Relaxed structures: Ni(111) on MoO3(100) (molybdite structure)

The metal film is strained to fit the substrate, and the learned potential PET-MAD placed it. DFT then relaxed the substrate's upper half and the film's two nearest planes, with the rest of the film rigid.

The substrate's slab alone (20 Mo and 60 O atoms), relaxed in r2SCAN+rVV10:
80
Lattice="-7.3532 3.9052 0 -3.6766 -7.8103 0 0 0 32.1967" pbc="T T F"
O -4.598 -5.724 5.5
O -8.274 -1.819 5.5
O -4.598 -1.819 5.5
O -0.921 -1.819 5.5
O -4.598 2.086 5.5
Mo -4.598 -5.56 7.159
Mo -8.274 -1.655 7.159
Mo -4.598 -1.655 7.159
Mo -0.921 -1.655 7.159
Mo -4.598 2.25 7.159
O -8.274 -3.825 7.38
O -4.598 -3.825 7.38
O -8.274 0.08 7.38
O -4.598 0.08 7.38
O -0.921 0.08 7.38
O -6.436 -5.859 7.696
O -2.76 -5.859 7.696
O -6.436 -1.954 7.696
O -2.76 -1.954 7.696
O -6.436 1.951 7.696
O -4.597 -5.857 9.528
O -8.274 -1.952 9.528
O -4.597 -1.952 9.528
O -0.921 -1.952 9.528
O -4.597 1.953 9.528
O -10.112 -3.985 9.838
O -6.436 -3.985 9.838
O -2.759 -3.985 9.838
O -6.436 -0.08 9.838
O -2.759 -0.08 9.838
Mo -6.435 -6.161 10.062
Mo -10.112 -2.256 10.062
Mo -6.435 -2.256 10.062
Mo -2.759 -2.256 10.062
Mo -6.435 1.65 10.062
O -6.434 -5.992 11.723
O -10.111 -2.087 11.723
O -6.434 -2.087 11.723
O -2.758 -2.087 11.723
O -6.434 1.818 11.723
O -8.272 -4.04 12.405
O -4.596 -4.04 12.405
O -8.272 -0.135 12.405
O -4.596 -0.135 12.405
O -0.919 -0.135 12.405
Mo -8.274 -4.209 14.065
Mo -4.597 -4.209 14.065
Mo -8.274 -0.304 14.065
Mo -4.597 -0.304 14.065
Mo -0.921 -0.304 14.065
O -4.598 -5.938 14.288
O -8.274 -2.033 14.288
O -4.598 -2.033 14.288
O -8.274 1.872 14.288
O -4.598 1.872 14.288
O -10.112 -3.905 14.599
O -6.436 -3.905 14.599
O -2.759 -3.905 14.599
O -6.436 0 14.599
O -2.759 0 14.599
O -8.275 -3.907 16.427
O -4.598 -3.907 16.427
O -8.275 -0.002 16.427
O -4.598 -0.002 16.427
O -0.921 -0.002 16.427
O -6.436 -5.777 16.744
O -2.76 -5.777 16.744
O -6.436 -1.872 16.744
O -2.76 -1.872 16.744
O -6.436 2.033 16.744
Mo -10.113 -3.607 16.965
Mo -6.437 -3.607 16.965
Mo -2.76 -3.607 16.965
Mo -6.437 0.298 16.965
Mo -2.76 0.298 16.965
O -10.113 -3.771 18.621
O -6.437 -3.771 18.621
O -2.76 -3.771 18.621
O -6.437 0.134 18.621
O -2.76 0.134 18.621

The strained film alone (60 Ni atoms), relaxed in r2SCAN+rVV10:
60
Lattice="-7.3532 3.9052 0 -3.6766 -7.8103 0 0 0 32.1967" pbc="T T F"
Ni -3.419 -6.859 20.811
Ni -5.134 -5.297 20.811
Ni -9.056 -4.516 20.811
Ni -2.928 -4.516 20.811
Ni -6.85 -3.735 20.811
Ni -4.644 -2.954 20.811
Ni -8.566 -2.173 20.811
Ni -2.438 -2.173 20.811
Ni -6.36 -1.392 20.811
Ni -4.154 -0.611 20.811
Ni -8.076 0.17 20.811
Ni -1.948 0.17 20.811
Ni -5.87 0.951 20.811
Ni -3.664 1.732 20.811
Ni -7.585 2.513 20.811
Ni -4.753 -6.601 22.844
Ni -6.469 -5.039 22.844
Ni -4.263 -4.258 22.844
Ni -8.185 -3.477 22.844
Ni -2.057 -3.477 22.844
Ni -5.979 -2.696 22.844
Ni -9.9 -1.915 22.844
Ni -3.773 -1.915 22.844
Ni -7.694 -1.134 22.844
Ni -1.567 -1.134 22.844
Ni -5.488 -0.353 22.844
Ni -3.282 0.428 22.844
Ni -7.204 1.21 22.844
Ni -4.998 1.991 22.844
Ni -6.714 3.553 22.844
Ni -6.085 -6.341 24.876
Ni -3.879 -5.56 24.876
Ni -7.801 -4.779 24.876
Ni -5.595 -3.998 24.876
Ni -9.517 -3.217 24.876
Ni -3.389 -3.217 24.876
Ni -7.311 -2.436 24.876
Ni -1.183 -2.436 24.876
Ni -5.105 -1.655 24.876
Ni -9.026 -0.874 24.876
Ni -2.899 -0.874 24.876
Ni -6.82 -0.093 24.876
Ni -0.693 -0.093 24.876
Ni -4.614 0.688 24.876
Ni -6.33 2.25 24.876
Ni -3.471 -6.862 26.877
Ni -5.186 -5.3 26.877
Ni -9.108 -4.519 26.877
Ni -2.98 -4.519 26.877
Ni -6.902 -3.738 26.877
Ni -4.696 -2.957 26.877
Ni -8.618 -2.176 26.877
Ni -2.49 -2.175 26.877
Ni -6.412 -1.394 26.877
Ni -4.206 -0.613 26.877
Ni -8.128 0.168 26.877
Ni -2 0.168 26.877
Ni -5.922 0.949 26.877
Ni -3.716 1.73 26.877
Ni -7.638 2.511 26.877
